Relaxed structures from a DFT study of the fcc Cu(111) / MnP-type NiSi(010) junction

They can include metastable forms and reference structures, such as a clean host or a free molecule. Learned potentials proposed many of the starting structures, and made any amorphous part.

The stack (Cu80Ni42Si42), relaxed in r2SCAN under constraints:
164
Lattice="5.0838 0 0 0 17.1137 0 0 0 34" pbc="T T F"
Cu 0 1.244 6.5
Cu 2.542 1.244 6.5
Cu 1.271 3.383 6.5
Cu 3.813 3.383 6.5
Cu 0 5.523 6.5
Cu 2.542 5.523 6.5
Cu 1.271 7.662 6.5
Cu 3.813 7.662 6.5
Cu 0 9.801 6.5
Cu 2.542 9.801 6.5
Cu 1.271 11.94 6.5
Cu 3.813 11.94 6.5
Cu 0 14.079 6.5
Cu 2.542 14.079 6.5
Cu 1.271 16.219 6.5
Cu 3.813 16.219 6.5
Cu 1.271 0.567 8.577
Cu 3.813 0.567 8.577
Cu 0 2.707 8.577
Cu 2.542 2.707 8.577
Cu 1.271 4.846 8.577
Cu 3.813 4.846 8.577
Cu 0 6.985 8.577
Cu 2.542 6.985 8.577
Cu 1.271 9.124 8.577
Cu 3.813 9.124 8.577
Cu 0 11.264 8.577
Cu 2.542 11.264 8.577
Cu 1.271 13.403 8.577
Cu 3.813 13.403 8.577
Cu 0 15.542 8.577
Cu 2.542 15.542 8.577
Cu 3.783 2.025 10.642
Cu 2.509 4.17 10.628
Cu 5.061 4.175 10.649
Cu 0.02 8.444 10.636
Cu 1.313 10.58 10.64
Cu 2.581 12.722 10.639
Cu 1.281 14.858 10.641
Cu 3.83 14.863 10.638
Cu 2.527 17.005 10.64
Cu 5.066 17.007 10.633
Cu 1.243 2.028 10.658
Cu 1.26 6.311 10.655
Cu 3.809 6.305 10.656
Cu 2.561 8.447 10.663
Cu 3.84 10.584 10.665
Cu 0.028 12.716 10.654
Cu 2.466 1.333 12.747
Cu 5.002 1.334 12.728
Cu 1.2 3.495 12.723
Cu 3.736 3.491 12.669
Cu 2.512 5.617 12.711
Cu 1.306 7.774 12.739
Cu 3.885 7.775 12.719
Cu 0.087 9.903 12.694
Cu 1.363 12.037 12.693
Cu 0.006 14.176 12.728
Cu 2.57 14.181 12.696
Cu 1.206 16.338 12.684
Cu 3.757 16.329 12.701
Cu 0.003 5.644 12.768
Cu 2.63 9.92 12.778
Cu 3.866 12.058 12.767
Cu 4.889 2.778 14.702
Cu 3.8 4.926 14.743
Cu 2.708 7.057 14.7
Cu 0.182 11.358 14.698
Cu 1.288 13.478 14.728
Cu 2.359 15.644 14.691
Cu 4.953 15.633 14.749
Cu 2.406 2.782 14.761
Cu 1.476 9.214 14.82
Cu 4.033 9.196 14.801
Cu 3.593 0.615 14.925
Cu 1.051 0.679 14.918
Cu 1.281 4.883 14.969
Cu 0.177 7.048 15.026
Cu 2.732 11.353 15.033
Cu 3.837 13.529 14.963
Si 2.259 1.63 16.802
Si 4.757 5.362 16.826
Si 2.028 7.361 16.835
Si 4.574 11.011 16.824
Si 2.213 13.024 16.819
Si 4.802 16.757 16.798
Ni 0.579 3.189 16.934
Ni 3.076 3.838 16.925
Ni 0.534 14.55 16.913
Ni 3.118 15.197 16.922
Ni 0.357 8.876 16.98
Ni 2.901 9.496 16.971
Ni 3.196 0.298 18.444
Ni 0.653 0.97 18.445
Si 4.058 2.502 18.431
Si 1.517 15.878 18.426
Si 1.488 4.498 18.466
Ni 3.123 6.023 18.471
Ni 0.551 6.678 18.505
Si 3.932 8.197 18.488
Si 1.397 10.183 18.484
Ni 3.096 11.704 18.494
Ni 0.58 12.356 18.462
Si 4.032 13.886 18.455
Si 2.211 1.596 20.098
Ni 0.533 3.143 20.114
Ni 3.065 3.808 20.113
Si 4.714 5.351 20.122
Si 2.156 7.313 20.127
Ni 0.479 8.854 20.144
Ni 3.02 9.53 20.149
Si 4.697 11.071 20.122
Si 2.173 13.027 20.116
Ni 0.524 14.571 20.108
Ni 3.075 15.234 20.11
Si 4.753 16.781 20.097
Ni 3.147 0.298 21.767
Ni 0.604 0.967 21.766
Si 4.02 2.509 21.762
Si 1.469 4.45 21.762
Ni 3.127 5.998 21.773
Ni 0.58 6.668 21.775
Si 3.994 8.21 21.773
Si 1.45 10.172 21.773
Ni 3.124 11.714 21.775
Ni 0.583 12.383 21.77
Si 4.011 13.93 21.76
Si 1.478 15.868 21.76
Si 2.175 1.606 23.417
Ni 0.514 3.15 23.417
Ni 3.056 3.821 23.417
Si 4.717 5.365 23.417
Si 2.175 7.311 23.417
Ni 0.514 8.854 23.417
Ni 3.056 9.526 23.417
Si 4.717 11.07 23.417
Si 2.175 13.015 23.417
Ni 0.514 14.559 23.417
Ni 3.056 15.231 23.417
Si 4.717 16.774 23.417
Ni 3.126 0.298 25.071
Ni 0.584 0.969 25.071
Si 4.007 2.513 25.071
Si 1.465 4.458 25.071
Ni 3.126 6.002 25.071
Ni 0.584 6.674 25.071
Si 4.007 8.218 25.071
Si 1.465 10.163 25.071
Ni 3.126 11.707 25.071
Ni 0.584 12.378 25.071
Si 4.007 13.922 25.071
Si 1.465 15.867 25.071
Si 2.175 1.606 26.725
Ni 0.514 3.15 26.725
Ni 3.056 3.821 26.725
Si 4.717 5.365 26.725
Si 2.175 7.311 26.725
Ni 0.514 8.854 26.725
Ni 3.056 9.526 26.725
Si 4.717 11.07 26.725
Si 2.175 13.015 26.725
Ni 0.514 14.559 26.725
Ni 3.056 15.231 26.725
Si 4.717 16.774 26.725

The stack (Cu80Ni42Si42), relaxed in r2SCAN under constraints:
164
Lattice="5.0838 0 0 0 17.1137 0 0 0 34" pbc="T T F"
Cu 0 1.244 6.5
Cu 2.542 1.244 6.5
Cu 1.271 3.383 6.5
Cu 3.813 3.383 6.5
Cu 0 5.523 6.5
Cu 2.542 5.523 6.5
Cu 1.271 7.662 6.5
Cu 3.813 7.662 6.5
Cu 0 9.801 6.5
Cu 2.542 9.801 6.5
Cu 1.271 11.94 6.5
Cu 3.813 11.94 6.5
Cu 0 14.079 6.5
Cu 2.542 14.079 6.5
Cu 1.271 16.219 6.5
Cu 3.813 16.219 6.5
Cu 1.271 0.567 8.577
Cu 3.813 0.567 8.577
Cu 0 2.707 8.577
Cu 2.542 2.707 8.577
Cu 1.271 4.846 8.577
Cu 3.813 4.846 8.577
Cu 0 6.985 8.577
Cu 2.542 6.985 8.577
Cu 1.271 9.124 8.577
Cu 3.813 9.124 8.577
Cu 0 11.264 8.577
Cu 2.542 11.264 8.577
Cu 1.271 13.403 8.577
Cu 3.813 13.403 8.577
Cu 0 15.542 8.577
Cu 2.542 15.542 8.577
Cu 1.296 2.032 10.637
Cu 3.837 2.03 10.641
Cu 2.582 4.163 10.645
Cu 3.861 6.307 10.631
Cu 1.267 10.583 10.633
Cu 5.053 12.72 10.637
Cu 3.784 14.864 10.636
Cu 2.533 17.003 10.635
Cu 5.083 16.998 10.64
Cu 0.038 4.166 10.66
Cu 1.31 6.311 10.653
Cu 0.029 8.447 10.659
Cu 2.563 8.441 10.656
Cu 3.811 10.585 10.661
Cu 2.53 12.723 10.664
Cu 1.254 14.855 10.65
Cu 0.069 1.36 12.692
Cu 2.598 1.354 12.703
Cu 1.36 3.478 12.734
Cu 3.898 3.467 12.747
Cu 0.085 5.63 12.729
Cu 2.644 5.631 12.676
Cu 3.864 7.761 12.72
Cu 2.484 9.909 12.71
Cu 5.074 9.914 12.737
Cu 1.195 12.051 12.685
Cu 4.997 14.174 12.685
Cu 1.269 16.305 12.721
Cu 3.788 16.327 12.692
Cu 1.293 7.772 12.775
Cu 3.741 12.048 12.781
Cu 2.502 14.193 12.763
Cu 1.397 0.627 14.742
Cu 3.991 0.672 14.707
Cu 1.502 4.932 14.704
Cu 3.677 9.237 14.699
Cu 1.093 13.521 14.699
Cu 5.045 15.613 14.716
Cu 3.985 4.894 14.772
Cu 2.606 7.078 14.765
Cu 2.311 11.33 14.781
Cu 4.918 11.363 14.825
Cu 2.756 2.744 14.911
Cu 0.246 2.808 14.935
Cu 2.523 15.648 14.946
Cu 0.009 7.011 14.975
Cu 1.126 9.156 15.003
Cu 3.615 13.453 15.035
Si 1.564 1.691 16.796
Si 4.063 3.661 16.804
Si 1.572 7.372 16.839
Si 1.755 12.946 16.794
Si 4.146 15.056 16.803
Ni 3.233 0.108 16.928
Ni 0.671 5.197 16.929
Ni 3.253 5.861 16.937
Si 4.32 9.279 16.857
Ni 3.441 11.431 16.939
Ni 0.74 16.588 16.898
Ni 0.89 10.822 16.993
Si 4.837 0.781 18.423
Ni 3.152 2.311 18.447
Ni 0.601 2.982 18.449
Si 2.274 4.516 18.439
Ni 0.679 14.345 18.428
Si 2.31 15.88 18.433
Si 4.853 6.483 18.486
Ni 3.216 8.006 18.501
Ni 0.706 8.663 18.535
Si 2.414 10.181 18.497
Si 4.933 12.168 18.46
Ni 3.244 13.694 18.451
Ni 3.267 0.111 20.092
Si 1.592 1.664 20.092
Si 4.128 3.595 20.106
Ni 0.724 5.134 20.133
Ni 3.274 5.802 20.127
Si 1.622 7.335 20.142
Si 4.183 9.317 20.138
Ni 0.778 10.856 20.136
Ni 3.319 11.531 20.146
Si 1.645 13.074 20.101
Si 4.171 15.011 20.091
Ni 0.735 16.564 20.095
Si 2.331 15.926 21.749
Si 4.862 0.741 21.752
Ni 3.196 2.287 21.765
Ni 0.651 2.956 21.767
Si 2.322 4.495 21.769
Si 4.87 6.449 21.771
Ni 3.214 7.995 21.776
Ni 0.674 8.667 21.779
Si 2.343 10.212 21.771
Si 4.892 12.171 21.767
Ni 3.218 13.711 21.765
Ni 0.672 14.378 21.761
Ni 3.284 0.111 23.415
Si 1.623 1.655 23.415
Si 4.165 3.6 23.415
Ni 0.743 5.144 23.415
Ni 3.284 5.816 23.415
Si 1.623 7.359 23.415
Si 4.165 9.305 23.415
Ni 0.743 10.849 23.415
Ni 3.284 11.52 23.415
Si 1.623 13.064 23.415
Si 4.165 15.009 23.415
Ni 0.743 16.553 23.415
Si 4.875 0.748 25.069
Ni 3.214 2.292 25.069
Ni 0.672 2.963 25.069
Si 2.333 4.507 25.069
Si 4.875 6.452 25.069
Ni 3.214 7.996 25.069
Ni 0.672 8.668 25.069
Si 2.333 10.212 25.069
Si 4.875 12.157 25.069
Ni 3.214 13.701 25.069
Ni 0.672 14.372 25.069
Si 2.333 15.916 25.069
Ni 3.284 0.111 26.723
Si 1.623 1.655 26.723
Si 4.165 3.6 26.723
Ni 0.743 5.144 26.723
Ni 3.284 5.816 26.723
Si 1.623 7.359 26.723
Si 4.165 9.305 26.723
Ni 0.743 10.849 26.723
Ni 3.284 11.52 26.723
Si 1.623 13.064 26.723
Si 4.165 15.009 26.723
Ni 0.743 16.553 26.723

The stack (Cu80Ni42Si42), relaxed in r2SCAN under constraints:
164
Lattice="5.0838 0 0 0 17.1137 0 0 0 34" pbc="T T F"
Cu 0 1.244 6.5
Cu 2.542 1.244 6.5
Cu 1.271 3.383 6.5
Cu 3.813 3.383 6.5
Cu 0 5.523 6.5
Cu 2.542 5.523 6.5
Cu 1.271 7.662 6.5
Cu 3.813 7.662 6.5
Cu 0 9.801 6.5
Cu 2.542 9.801 6.5
Cu 1.271 11.94 6.5
Cu 3.813 11.94 6.5
Cu 0 14.079 6.5
Cu 2.542 14.079 6.5
Cu 1.271 16.219 6.5
Cu 3.813 16.219 6.5
Cu 1.271 0.567 8.577
Cu 3.813 0.567 8.577
Cu 0 2.707 8.577
Cu 2.542 2.707 8.577
Cu 1.271 4.846 8.577
Cu 3.813 4.846 8.577
Cu 0 6.985 8.577
Cu 2.542 6.985 8.577
Cu 1.271 9.124 8.577
Cu 3.813 9.124 8.577
Cu 0 11.264 8.577
Cu 2.542 11.264 8.577
Cu 1.271 13.403 8.577
Cu 3.813 13.403 8.577
Cu 0 15.542 8.577
Cu 2.542 15.542 8.577
Cu 1.302 2.033 10.634
Cu 3.841 2.032 10.64
Cu 2.585 4.164 10.643
Cu 1.308 6.314 10.649
Cu 3.859 6.308 10.628
Cu 1.263 10.585 10.636
Cu 5.054 12.722 10.64
Cu 3.786 14.864 10.64
Cu 0.003 16.999 10.64
Cu 2.539 17.004 10.638
Cu 0.041 4.167 10.66
Cu 2.56 8.446 10.656
Cu 0.024 8.451 10.656
Cu 3.807 10.589 10.662
Cu 2.527 12.726 10.664
Cu 1.255 14.859 10.653
Cu 0.08 1.368 12.685
Cu 2.614 1.36 12.703
Cu 1.368 3.478 12.731
Cu 3.904 3.476 12.75
Cu 0.086 5.637 12.724
Cu 2.634 5.633 12.671
Cu 3.856 7.757 12.711
Cu 2.482 9.917 12.718
Cu 5.062 9.916 12.738
Cu 1.196 12.045 12.694
Cu 5.005 14.179 12.693
Cu 1.279 16.321 12.728
Cu 3.8 16.325 12.696
Cu 1.283 7.786 12.767
Cu 3.738 12.062 12.777
Cu 2.502 14.201 12.765
Cu 1.421 0.666 14.75
Cu 4.018 0.672 14.693
Cu 1.484 4.922 14.707
Cu 2.57 7.073 14.743
Cu 3.666 9.199 14.696
Cu 1.106 13.499 14.697
Cu 0.003 15.62 14.73
Cu 3.966 4.929 14.763
Cu 2.338 11.338 14.802
Cu 4.892 11.359 14.819
Cu 0.236 2.826 14.921
Cu 2.781 2.758 14.928
Cu 0.007 7.027 14.967
Cu 1.11 9.194 15.029
Cu 3.638 13.499 15.032
Cu 2.534 15.674 14.96
Si 1.558 1.798 16.8
Si 4.104 3.781 16.803
Si 1.606 7.511 16.826
Si 4.332 9.516 16.832
Si 1.787 13.165 16.828
Si 4.147 15.177 16.818
Ni 3.241 0.238 16.919
Ni 0.7 5.341 16.936
Ni 3.286 5.989 16.926
Ni 0.742 16.704 16.909
Ni 0.921 11.03 16.981
Ni 3.461 11.651 16.973
Si 4.844 0.916 18.427
Ni 3.167 2.45 18.446
Ni 0.623 3.122 18.447
Si 2.303 4.654 18.432
Si 4.875 6.652 18.466
Ni 3.24 8.178 18.47
Ni 0.725 8.832 18.502
Si 2.429 10.351 18.489
Si 4.966 12.339 18.485
Ni 3.266 13.86 18.495
Ni 0.696 14.512 18.461
Si 2.328 16.043 18.455
Ni 3.286 0.275 20.11
Si 1.608 1.821 20.098
Si 4.15 3.751 20.099
Ni 0.745 5.298 20.115
Ni 3.295 5.963 20.112
Si 1.647 7.506 20.122
Si 4.206 9.468 20.126
Ni 0.8 11.008 20.146
Ni 3.34 11.685 20.147
Si 1.664 13.226 20.122
Si 4.188 15.182 20.116
Ni 0.754 16.725 20.112
Si 4.883 0.91 21.761
Ni 3.215 2.452 21.766
Ni 0.672 3.121 21.767
Si 2.341 4.664 21.762
Si 4.892 6.605 21.762
Ni 3.236 8.152 21.772
Ni 0.696 8.822 21.776
Si 2.367 10.365 21.773
Si 4.911 12.326 21.773
Ni 3.239 13.868 21.774
Ni 0.692 14.538 21.771
Si 2.351 16.084 21.761
Ni 3.305 0.271 23.418
Si 1.644 1.815 23.418
Si 4.186 3.76 23.418
Ni 0.763 5.304 23.418
Ni 3.305 5.975 23.418
Si 1.644 7.519 23.418
Si 4.186 9.465 23.418
Ni 0.763 11.008 23.418
Ni 3.305 11.68 23.418
Si 1.644 13.224 23.418
Si 4.186 15.169 23.418
Ni 0.763 16.713 23.418
Si 4.896 0.908 25.071
Ni 3.234 2.452 25.071
Ni 0.693 3.123 25.071
Si 2.354 4.667 25.071
Si 4.896 6.612 25.071
Ni 3.234 8.156 25.071
Ni 0.693 8.828 25.071
Si 2.354 10.372 25.071
Si 4.896 12.317 25.071
Ni 3.234 13.861 25.071
Ni 0.693 14.532 25.071
Si 2.354 16.076 25.071
Ni 3.305 0.271 26.725
Si 1.644 1.815 26.725
Si 4.186 3.76 26.725
Ni 0.763 5.304 26.725
Ni 3.305 5.975 26.725
Si 1.644 7.519 26.725
Si 4.186 9.465 26.725
Ni 0.763 11.008 26.725
Ni 3.305 11.68 26.725
Si 1.644 13.224 26.725
Si 4.186 15.169 26.725
Ni 0.763 16.713 26.725

The stack (Cu80Ni43Si43), relaxed in r2SCAN under constraints:
166
Lattice="5.0838 0 0 0 17.1137 0 0 0 34" pbc="T T F"
Cu 0 1.244 6.5
Cu 2.542 1.244 6.5
Cu 1.271 3.383 6.5
Cu 3.813 3.383 6.5
Cu 0 5.523 6.5
Cu 2.542 5.523 6.5
Cu 1.271 7.662 6.5
Cu 3.813 7.662 6.5
Cu 0 9.801 6.5
Cu 2.542 9.801 6.5
Cu 1.271 11.94 6.5
Cu 3.813 11.94 6.5
Cu 0 14.079 6.5
Cu 2.542 14.079 6.5
Cu 1.271 16.219 6.5
Cu 3.813 16.219 6.5
Cu 1.271 0.567 8.577
Cu 3.813 0.567 8.577
Cu 0 2.707 8.577
Cu 2.542 2.707 8.577
Cu 1.271 4.846 8.577
Cu 3.813 4.846 8.577
Cu 0 6.985 8.577
Cu 2.542 6.985 8.577
Cu 1.271 9.124 8.577
Cu 3.813 9.124 8.577
Cu 0 11.264 8.577
Cu 2.542 11.264 8.577
Cu 1.271 13.403 8.577
Cu 3.813 13.403 8.577
Cu 0 15.542 8.577
Cu 2.542 15.542 8.577
Cu 0.017 8.431 10.628
Cu 2.55 8.433 10.633
Cu 1.294 10.594 10.591
Cu 3.829 10.591 10.601
Cu 0.018 12.757 10.589
Cu 2.562 12.761 10.59
Cu 1.285 14.899 10.647
Cu 3.819 14.897 10.638
Cu 1.272 2.032 10.69
Cu 3.818 2.037 10.694
Cu 0.001 4.164 10.688
Cu 2.544 4.164 10.677
Cu 1.274 6.295 10.678
Cu 3.821 6.291 10.667
Cu 0.003 17.023 10.686
Cu 2.546 17.024 10.682
Cu 0.053 9.922 12.612
Cu 2.571 9.919 12.642
Cu 1.305 12.093 12.584
Cu 3.848 12.099 12.594
Cu 3.849 7.769 12.694
Cu 0.005 14.23 12.678
Cu 2.546 14.234 12.709
Cu 0.006 1.369 12.831
Cu 2.543 1.357 12.812
Cu 1.27 3.497 12.789
Cu 3.801 3.51 12.803
Cu 0.008 5.636 12.815
Cu 2.556 5.636 12.772
Cu 1.291 7.781 12.751
Cu 3.801 16.345 12.78
Cu 1.272 16.364 12.794
Cu 3.904 9.315 14.637
Cu 0.065 11.382 14.578
Cu 2.605 11.459 14.579
Cu 1.243 13.497 14.703
Cu 3.811 13.573 14.74
Cu 2.611 7.186 14.787
Cu 1.367 9.311 14.805
Cu 5.076 15.614 14.815
Cu 3.834 0.627 14.919
Cu 2.519 2.779 14.882
Cu 5.037 2.863 14.879
Cu 1.333 4.981 14.886
Cu 0.071 7.158 14.921
Cu 2.489 15.646 14.93
Cu 3.833 5.003 14.993
Cu 1.237 0.687 15.081
Si 3.746 8.233 16.68
Ni 2.831 10.349 16.711
Ni 4.669 12.403 16.687
Si 2.455 12.703 16.664
Si 2.456 6.012 16.794
Si 0.263 10.286 16.789
Si 2.79 1.166 16.938
Si 0.147 16.534 16.92
Si 0.242 4.758 16.965
Ni 1.02 14.382 16.971
Ni 1.065 2.608 17.082
Ni 3.592 3.35 17.067
Ni 1.293 8.216 17.113
Ni 3.64 14.776 17.085
Ni 1.273 11.784 18.496
Si 4.596 2.045 18.647
Si 2.054 15.445 18.615
Ni 3.733 16.966 18.633
Ni 1.199 0.52 18.663
Si 2.068 3.858 18.687
Ni 3.754 5.405 18.673
Ni 1.226 6.069 18.713
Si 4.668 7.592 18.718
Si 2.184 9.618 18.732
Si 4.689 13.463 18.677
Ni 3.837 11.227 18.779
Si 2.774 12.54 20.25
Si 2.797 1.09 20.321
Si 0.251 4.806 20.338
Si 2.834 6.76 20.3
Ni 1.171 8.31 20.313
Ni 3.721 8.978 20.346
Si 0.314 10.554 20.266
Ni 1.139 14.096 20.315
Ni 3.668 14.764 20.288
Si 0.256 16.306 20.29
Ni 1.12 2.611 20.367
Ni 3.664 3.289 20.361
Ni 3.772 11.216 21.923
Si 4.63 13.425 21.937
Ni 1.215 0.457 21.98
Si 4.625 1.98 21.986
Si 2.088 3.943 21.981
Ni 3.764 5.474 21.987
Ni 1.228 6.148 21.959
Si 4.649 7.681 21.978
Si 2.102 9.661 21.956
Ni 1.226 11.872 21.961
Si 2.095 15.363 21.966
Ni 3.76 16.897 21.972
Si 2.807 1.093 23.614
Ni 1.146 2.637 23.614
Ni 3.688 3.308 23.614
Si 0.265 4.852 23.614
Si 2.807 6.797 23.614
Ni 1.146 8.341 23.614
Ni 3.688 9.013 23.614
Si 0.265 10.557 23.614
Si 2.807 12.502 23.614
Ni 1.146 14.046 23.614
Ni 3.688 14.717 23.614
Si 0.265 16.261 23.614
Ni 1.217 0.456 25.268
Si 4.639 2 25.268
Si 2.097 3.945 25.268
Ni 3.758 5.489 25.268
Ni 1.217 6.16 25.268
Si 4.639 7.704 25.268
Si 2.097 9.649 25.268
Ni 3.758 11.193 25.268
Ni 1.217 11.865 25.268
Si 4.639 13.409 25.268
Si 2.097 15.354 25.268
Ni 3.758 16.898 25.268
Si 2.807 1.093 26.922
Ni 1.146 2.637 26.922
Ni 3.688 3.308 26.922
Si 0.265 4.852 26.922
Si 2.807 6.797 26.922
Ni 1.146 8.341 26.922
Ni 3.688 9.013 26.922
Si 0.265 10.557 26.922
Si 2.807 12.502 26.922
Ni 1.146 14.046 26.922
Ni 3.688 14.717 26.922
Si 0.265 16.261 26.922

The stack (Cu79Ni42Si42), relaxed in r2SCAN under constraints:
163
Lattice="5.0838 0 0 0 17.1137 0 0 0 34" pbc="T T F"
Cu 0 1.244 6.5
Cu 2.542 1.244 6.5
Cu 1.271 3.383 6.5
Cu 3.813 3.383 6.5
Cu 0 5.523 6.5
Cu 2.542 5.523 6.5
Cu 1.271 7.662 6.5
Cu 3.813 7.662 6.5
Cu 0 9.801 6.5
Cu 2.542 9.801 6.5
Cu 1.271 11.94 6.5
Cu 3.813 11.94 6.5
Cu 0 14.079 6.5
Cu 2.542 14.079 6.5
Cu 1.271 16.219 6.5
Cu 3.813 16.219 6.5
Cu 1.271 0.567 8.577
Cu 3.813 0.567 8.577
Cu 0 2.707 8.577
Cu 2.542 2.707 8.577
Cu 1.271 4.846 8.577
Cu 3.813 4.846 8.577
Cu 0 6.985 8.577
Cu 2.542 6.985 8.577
Cu 1.271 9.124 8.577
Cu 3.813 9.124 8.577
Cu 0 11.264 8.577
Cu 2.542 11.264 8.577
Cu 1.271 13.403 8.577
Cu 3.813 13.403 8.577
Cu 0 15.542 8.577
Cu 2.542 15.542 8.577
Cu 0.005 4.153 10.638
Cu 1.231 6.317 10.624
Cu 3.782 6.306 10.627
Cu 2.511 8.447 10.646
Cu 5.054 8.454 10.65
Cu 1.266 10.59 10.647
Cu 3.811 10.59 10.645
Cu 0.034 12.736 10.644
Cu 2.567 12.73 10.635
Cu 1.312 14.869 10.64
Cu 3.858 14.864 10.647
Cu 0.042 17.019 10.649
Cu 2.592 17.007 10.624
Cu 1.295 2.016 10.694
Cu 3.847 2.022 10.674
Cu 2.539 4.16 10.651
Cu 3.79 3.476 12.723
Cu 4.996 5.58 12.675
Cu 2.404 5.66 12.664
Cu 3.733 7.749 12.705
Cu 1.192 7.791 12.736
Cu 2.535 9.903 12.71
Cu 5.068 9.928 12.736
Cu 1.351 12.067 12.717
Cu 3.886 12.092 12.688
Cu 2.621 14.193 12.714
Cu 3.911 16.34 12.689
Cu 1.359 16.365 12.664
Cu 2.604 1.332 12.755
Cu 1.272 3.452 12.765
Cu 0.105 14.213 12.751
Cu 0.059 1.364 12.898
Cu 3.4 4.969 14.666
Cu 4.944 6.927 14.681
Cu 0.14 11.431 14.746
Cu 2.768 11.356 14.713
Cu 2.651 15.684 14.673
Cu 0.229 15.792 14.743
Cu 3.741 0.608 14.849
Cu 0.967 4.707 14.826
Cu 3.866 9.139 14.791
Cu 1.708 2.087 14.948
Cu 2.353 7.135 14.909
Cu 1.241 9.291 14.874
Cu 1.468 13.503 14.915
Cu 3.984 13.623 14.86
Cu 4.416 2.867 15.063
Si 0.086 1.289 16.633
Si 2.634 3.539 16.582
Si 2.613 14.686 16.733
Ni 1.773 16.92 16.713
Ni 4.381 5.031 16.831
Si 2.624 9.058 16.793
Si 0.045 12.761 16.759
Ni 1.827 5.67 16.924
Si 0.155 7.205 16.867
Ni 4.292 10.578 16.882
Ni 1.721 11.227 16.865
Ni 4.259 16.266 16.874
Ni 1.669 2.09 18.248
Si 3.298 0.547 18.311
Ni 4.213 2.723 18.275
Si 0.803 4.261 18.345
Si 0.804 15.656 18.324
Si 3.392 6.26 18.422
Si 0.789 9.966 18.433
Si 3.307 11.918 18.384
Ni 1.639 13.448 18.403
Ni 4.19 14.115 18.39
Ni 1.7 7.783 18.476
Ni 4.214 8.456 18.484
Si 0.094 1.452 19.951
Si 2.638 3.329 19.965
Ni 1.765 5.556 20.026
Si 0.058 12.835 20.042
Si 2.612 14.794 20.015
Ni 4.284 16.342 19.972
Ni 1.74 17.001 19.999
Ni 4.303 4.889 20.05
Si 0.095 7.096 20.072
Si 2.616 9.112 20.084
Ni 4.286 10.632 20.073
Ni 1.739 11.307 20.074
Si 3.341 0.511 21.646
Ni 1.673 2.056 21.659
Ni 4.213 2.718 21.656
Si 0.808 4.253 21.67
Si 3.335 6.208 21.68
Ni 1.677 7.758 21.696
Ni 4.214 8.434 21.692
Si 0.791 9.978 21.698
Si 3.332 11.954 21.695
Ni 1.662 13.49 21.678
Ni 4.206 14.161 21.68
Si 0.782 15.711 21.658
Si 0.084 1.426 23.325
Si 2.626 3.371 23.325
Ni 4.287 4.915 23.325
Ni 1.745 5.586 23.325
Si 0.084 7.13 23.325
Si 2.626 9.075 23.325
Ni 4.287 10.619 23.325
Ni 1.745 11.291 23.325
Si 0.084 12.835 23.325
Si 2.626 14.78 23.325
Ni 4.287 16.324 23.325
Ni 1.745 16.995 23.325
Si 3.336 0.519 24.979
Ni 1.675 2.062 24.979
Ni 4.217 2.734 24.979
Si 0.794 4.278 24.979
Si 3.336 6.223 24.979
Ni 1.675 7.767 24.979
Ni 4.217 8.439 24.979
Si 0.794 9.982 24.979
Si 3.336 11.928 24.979
Ni 1.675 13.472 24.979
Ni 4.217 14.143 24.979
Si 0.794 15.687 24.979
Si 0.084 1.426 26.633
Si 2.626 3.371 26.633
Ni 4.287 4.915 26.633
Ni 1.745 5.586 26.633
Si 0.084 7.13 26.633
Si 2.626 9.075 26.633
Ni 4.287 10.619 26.633
Ni 1.745 11.291 26.633
Si 0.084 12.835 26.633
Si 2.626 14.78 26.633
Ni 4.287 16.324 26.633
Ni 1.745 16.995 26.633
